Relaxed structures: P63/mmc MnAs(10-11) on P63/mmc GaSe(0001)

2 cells of MnAs(10-11) on 4 of GaSe(0001), with [1-210] along [11-20]; the film is strained by +0.6% and −0.5% in the plane and +0.0% along its normal. The learned potential PET-MAD placed the film on the substrate, for up to three pairs of terminations. DFT then relaxed up to 6 Å on each side of the interface, with the rest of the substrate held and the rest of the film rigid, and the same atoms of each slab alone.

The interface (20 As, 24 Ga, 20 Mn and 24 Se atoms), relaxed in r2SCAN+rVV10:
88
Lattice="3.7575 0 0 0 13.0163 0 0 0 50.4" pbc="T T F"
Se 3.757 2.173 7.564
Se 1.878 5.427 7.564
Se 3.757 8.681 7.564
Se 1.878 11.935 7.564
Ga 1.877 1.087 8.727
Ga 3.755 4.341 8.727
Ga 1.877 7.596 8.727
Ga 3.755 10.85 8.727
Ga 1.88 1.084 11.168
Ga 0.001 4.339 11.168
Ga 1.88 7.593 11.168
Ga 0.001 10.847 11.168
Se 0 2.169 12.329
Se 1.879 5.423 12.329
Se 0 8.678 12.329
Se 1.879 11.932 12.329
Se 1.879 1.085 15.589
Se 0 4.339 15.589
Se 1.879 7.593 15.589
Se 0 10.847 15.589
Ga 0 2.169 16.748
Ga 1.879 5.423 16.748
Ga 0 8.678 16.748
Ga 1.879 11.932 16.748
Ga 0 2.169 19.181
Ga 1.879 5.423 19.181
Ga 0 8.678 19.181
Ga 1.879 11.932 19.181
Se 1.879 1.085 20.341
Se 0 4.339 20.341
Se 1.879 7.593 20.341
Se 0 10.847 20.341
Se 0 2.169 23.6
Se 1.879 5.423 23.6
Se 0 8.678 23.6
Se 1.879 11.932 23.6
Ga 3.744 4.332 24.713
Ga 0.012 10.85 24.715
Ga 1.883 1.095 24.814
Ga 1.868 7.603 24.827
Ga 0.622 10.468 27.042
Ga 3.218 3.886 27.063
Ga 2.413 1.435 27.288
Ga 1.392 8.062 27.281
Se 1.338 5.204 28.039
Se 2.498 11.803 28.03
Se 3.176 8.037 28.948
Se 0.647 1.577 28.986
Mn 2.951 5.713 30.044
Mn 0.901 12.259 30.065
As 2.854 3.613 31.402
As 0.989 10.127 31.379
Mn 2.875 8.328 31.525
Mn 0.972 1.825 31.552
As 2.833 0.032 31.788
As 1.012 6.531 31.774
Mn 0.982 4.275 32.996
Mn 2.859 10.78 32.986
As 0.976 1.968 34.137
As 2.862 8.475 34.126
Mn 2.853 0.218 34.365
Mn 0.986 6.728 34.358
As 2.862 4.957 34.599
As 0.977 11.462 34.595
Mn 2.857 2.648 35.759
Mn 0.978 9.156 35.759
As 2.857 0.358 36.93
As 0.978 6.866 36.93
Mn 2.857 5.106 37.164
Mn 0.978 11.615 37.164
As 0.978 3.347 37.398
As 2.857 9.855 37.398
Mn 0.978 1.056 38.57
Mn 2.857 7.565 38.57
As 2.857 5.274 39.741
As 0.978 11.782 39.741
Mn 0.978 3.514 39.975
Mn 2.857 10.023 39.975
As 2.857 1.755 40.21
As 0.978 8.263 40.21
Mn 0.978 5.973 41.381
Mn 2.857 12.481 41.381
As 0.978 3.682 42.552
As 2.857 10.19 42.552
Mn 2.857 1.923 42.786
Mn 0.978 8.431 42.786
As 0.978 0.163 43.021
As 2.857 6.671 43.021

The strained slab of P63/mmc MnAs(10-11) alone (20 As and 20 Mn atoms), relaxed in r2SCAN+rVV10:
40
Lattice="3.7575 0 0 0 13.0163 0 0 0 25.92" pbc="T T F"
Mn 2.828 5.258 6.819
Mn 0.949 11.766 6.819
As 2.828 2.994 7.626
As 0.949 9.502 7.626
Mn 0.949 1.401 8.067
As 0.949 6.204 8.111
Mn 2.828 7.909 8.067
As 2.828 12.712 8.111
Mn 0.949 3.868 9.296
Mn 2.828 10.376 9.296
As 0.949 1.614 10.579
As 2.828 8.122 10.579
Mn 0.949 6.327 10.74
Mn 2.828 12.835 10.74
As 2.828 4.562 10.952
As 0.949 11.07 10.952
Mn 2.828 2.299 12.14
Mn 0.949 8.808 12.14
As 2.828 0.009 13.311
As 0.949 6.517 13.311
Mn 2.828 4.758 13.546
Mn 0.949 11.266 13.546
As 0.949 2.998 13.78
As 2.828 9.506 13.78
Mn 0.949 0.707 14.951
Mn 2.828 7.216 14.951
As 2.828 4.925 16.122
As 0.949 11.434 16.122
Mn 0.949 3.166 16.357
Mn 2.828 9.674 16.357
As 2.828 1.406 16.591
As 0.949 7.914 16.591
Mn 0.949 5.624 17.762
Mn 2.828 12.132 17.762
As 0.949 3.333 18.934
As 2.828 9.842 18.934
Mn 2.828 1.574 19.168
Mn 0.949 8.082 19.168
As 2.828 6.322 19.402
As 0.949 12.83 19.402

The interface (20 As, 24 Ga, 20 Mn and 24 Se atoms), relaxed in r2SCAN+rVV10:
88
Lattice="3.7575 0 0 0 13.0163 0 0 0 50.4" pbc="T T F"
Se 3.757 2.173 7.059
Se 1.878 5.427 7.059
Se 3.757 8.681 7.059
Se 1.878 11.935 7.059
Ga 1.877 1.087 8.222
Ga 3.755 4.341 8.222
Ga 1.877 7.596 8.222
Ga 3.755 10.85 8.222
Ga 1.88 1.084 10.663
Ga 0.001 4.339 10.663
Ga 1.88 7.593 10.663
Ga 0.001 10.847 10.663
Se 0 2.169 11.824
Se 1.879 5.423 11.824
Se 0 8.678 11.824
Se 1.879 11.932 11.824
Se 1.879 1.085 15.084
Se 0 4.339 15.084
Se 1.879 7.593 15.084
Se 0 10.847 15.084
Ga 0 2.169 16.243
Ga 1.879 5.423 16.243
Ga 0 8.678 16.243
Ga 1.879 11.932 16.243
Ga 0 2.169 18.677
Ga 1.879 5.423 18.677
Ga 0 8.678 18.677
Ga 1.879 11.932 18.677
Se 1.879 1.085 19.836
Se 0 4.339 19.836
Se 1.879 7.593 19.836
Se 0 10.847 19.836
Se 0 2.169 23.096
Se 1.879 5.423 23.096
Se 0 8.678 23.096
Se 1.879 11.932 23.096
Ga 0.007 4.342 24.245
Ga 3.751 10.85 24.245
Ga 1.88 1.085 24.257
Ga 1.878 7.593 24.256
Ga 1.878 1.093 26.695
Ga 0.047 4.324 26.674
Ga 1.879 7.599 26.694
Ga 3.709 10.833 26.675
Se 1.938 5.413 27.833
Se 1.818 11.924 27.834
Se 0.005 2.175 27.852
Se 3.752 8.682 27.851
As 2.868 0.614 30.807
As 0.904 7.122 30.807
Mn 2.793 5.353 31.082
Mn 0.979 11.861 31.081
As 0.918 3.737 31.203
As 2.853 10.244 31.203
Mn 0.969 1.45 32.287
Mn 2.803 7.958 32.288
As 2.819 5.707 33.596
As 0.952 12.215 33.595
Mn 0.942 3.935 33.722
Mn 2.83 10.444 33.722
As 2.831 2.149 33.946
As 0.94 8.657 33.946
Mn 0.944 6.395 35.198
Mn 2.827 12.903 35.198
As 0.947 4.097 36.31
As 2.825 10.606 36.31
Mn 2.825 2.338 36.545
Mn 0.947 8.846 36.545
As 0.947 0.578 36.779
As 2.825 7.086 36.779
Mn 2.825 4.796 37.95
Mn 0.947 11.304 37.95
As 2.825 2.506 39.121
As 0.947 9.014 39.121
Mn 0.947 0.746 39.356
Mn 2.825 7.254 39.356
As 0.947 5.494 39.59
As 2.825 12.002 39.59
Mn 0.947 3.204 40.761
Mn 2.825 9.712 40.761
As 0.947 0.913 41.933
As 2.825 7.422 41.933
Mn 0.947 5.662 42.167
Mn 2.825 12.17 42.167
As 2.825 3.902 42.401
As 0.947 10.41 42.401
Mn 2.825 1.612 43.572
Mn 0.947 8.12 43.572

The strained slab of P63/mmc MnAs(10-11) alone (20 As and 20 Mn atoms), relaxed in r2SCAN+rVV10:
40
Lattice="3.7575 0 0 0 13.0163 0 0 0 25.92" pbc="T T F"
As 2.827 0.619 6.57
As 0.949 7.128 6.57
Mn 2.827 5.392 6.92
Mn 0.948 11.9 6.92
As 0.948 3.77 7.017
As 2.827 10.278 7.017
Mn 0.948 1.464 8.084
Mn 2.827 7.972 8.084
As 2.825 5.722 9.418
As 0.947 12.23 9.418
Mn 0.947 3.943 9.552
Mn 2.826 10.451 9.552
As 2.826 2.152 9.761
As 0.948 8.66 9.761
Mn 0.946 6.387 11.02
Mn 2.825 12.895 11.02
As 0.945 4.087 12.14
As 2.824 10.595 12.14
Mn 2.824 2.327 12.374
Mn 0.945 8.835 12.374
As 0.945 0.567 12.609
As 2.824 7.075 12.609
Mn 2.824 4.785 13.78
Mn 0.945 11.293 13.78
As 2.824 2.495 14.951
As 0.945 9.003 14.951
Mn 0.945 0.735 15.185
Mn 2.824 7.243 15.185
As 0.945 5.484 15.42
As 2.824 11.992 15.42
Mn 0.945 3.193 16.591
Mn 2.824 9.701 16.591
As 0.945 0.903 17.762
As 2.824 7.411 17.762
Mn 0.945 5.651 17.997
Mn 2.824 12.159 17.997
As 2.824 3.892 18.231
As 0.945 10.4 18.231
Mn 2.824 1.601 19.402
Mn 0.945 8.109 19.402
